Relaxed surfaces of Fe3GaRh2 (Immm)

Miller indices refer to the conventional cell with roughly a = 5.9 Å, b = 4.2 Å, c = 12.7 Å. A slab's termination, or an adsorbate's site, needn't be the most stable one. Unless it was free, the lattice is the bulk crystal's, which may come from another functional.

A (010) slab with O added as an adsorbate (24 Fe, 8 Ga, 1 O and 16 Rh atoms, net moment 81.7 μB), relaxed in r2SCAN with the first 24 atoms held:
49
Lattice="5.8679 0 0 0 12.6679 0 0 0 20.5836" pbc="T T F"
Ga 0 4.206 5.774
Ga 0 8.462 5.774
Fe 0 0 5.931
Fe 2.934 4.3 5.889
Fe 2.934 8.367 5.889
Fe 2.934 0 5.994
Rh 1.455 2.097 5.994
Rh 4.413 2.097 5.994
Fe 1.471 6.334 6.025
Fe 4.397 6.334 6.025
Rh 1.455 10.571 5.994
Rh 4.413 10.571 5.994
Fe 1.408 0 7.99
Fe 4.46 0 7.99
Fe 0 2.059 8.003
Ga 2.934 2.096 8.015
Rh 1.472 4.251 7.977
Rh 4.396 4.251 7.977
Fe 2.934 6.334 8.012
Rh 1.472 8.417 7.977
Rh 4.396 8.417 7.977
Fe 0 10.609 8.003
Ga 2.934 10.572 8.015
Fe 0 6.334 8.063
Fe 0 0.004 10.026
Fe 2.934 0.005 9.994
Rh 1.454 2.087 10.114
Rh 4.414 2.087 10.114
Ga 0 4.242 10.066
Fe 2.934 4.273 10.087
Fe 1.532 6.338 10.088
Fe 4.336 6.338 10.088
Ga 0 8.435 10.065
Fe 2.934 8.403 10.087
Rh 1.454 10.59 10.114
Rh 4.414 10.59 10.114
Fe 1.625 0.007 12.082
Fe 4.243 0.007 12.082
Rh 1.459 4.245 12.088
Rh 4.409 4.245 12.088
Fe 0 6.341 12.075
Fe 2.934 6.342 12.145
Rh 1.458 8.437 12.088
Rh 4.41 8.437 12.088
Fe 0 2.001 12.248
Fe 0 10.681 12.248
Ga 2.934 2.198 12.298
Ga 2.934 10.484 12.298
O 0 0.011 13.073

A (010) slab (24 Fe, 8 Ga and 16 Rh atoms, net moment 81.1 μB), relaxed in r2SCAN with the first 24 atoms held:
48
Lattice="5.8679 0 0 0 12.6679 0 0 0 20.5836" pbc="T T F"
Ga 0 4.206 5.774
Ga 0 8.462 5.774
Fe 0 0 5.931
Fe 2.934 4.3 5.889
Fe 2.934 8.367 5.889
Fe 2.934 0 5.994
Rh 1.455 2.097 5.994
Rh 4.413 2.097 5.994
Fe 1.471 6.334 6.025
Fe 4.397 6.334 6.025
Rh 1.455 10.571 5.994
Rh 4.413 10.571 5.994
Fe 1.408 0 7.99
Fe 4.46 0 7.99
Fe 0 2.059 8.003
Ga 2.934 2.096 8.015
Rh 1.472 4.251 7.977
Rh 4.396 4.251 7.977
Fe 2.934 6.334 8.012
Rh 1.472 8.417 7.977
Rh 4.396 8.417 7.977
Fe 0 10.609 8.003
Ga 2.934 10.572 8.015
Fe 0 6.334 8.063
Fe 2.934 0 10.019
Fe 0 -0.001 10.067
Rh 1.461 2.084 10.105
Rh 4.407 2.084 10.105
Ga 0 4.24 10.069
Fe 2.934 4.277 10.08
Fe 1.524 6.333 10.093
Fe 4.344 6.333 10.093
Ga 0 8.427 10.068
Fe 2.934 8.39 10.08
Rh 1.461 10.582 10.105
Rh 4.406 10.582 10.105
Fe 1.463 -0.001 12.051
Fe 4.405 -0.001 12.051
Rh 1.479 4.236 12.089
Rh 4.389 4.236 12.089
Fe 0 6.333 12.086
Rh 1.479 8.43 12.088
Rh 4.389 8.43 12.088
Fe 0 2.028 12.191
Fe 2.934 6.333 12.153
Fe 0 10.638 12.192
Ga 2.934 2.129 12.302
Ga 2.934 10.537 12.303
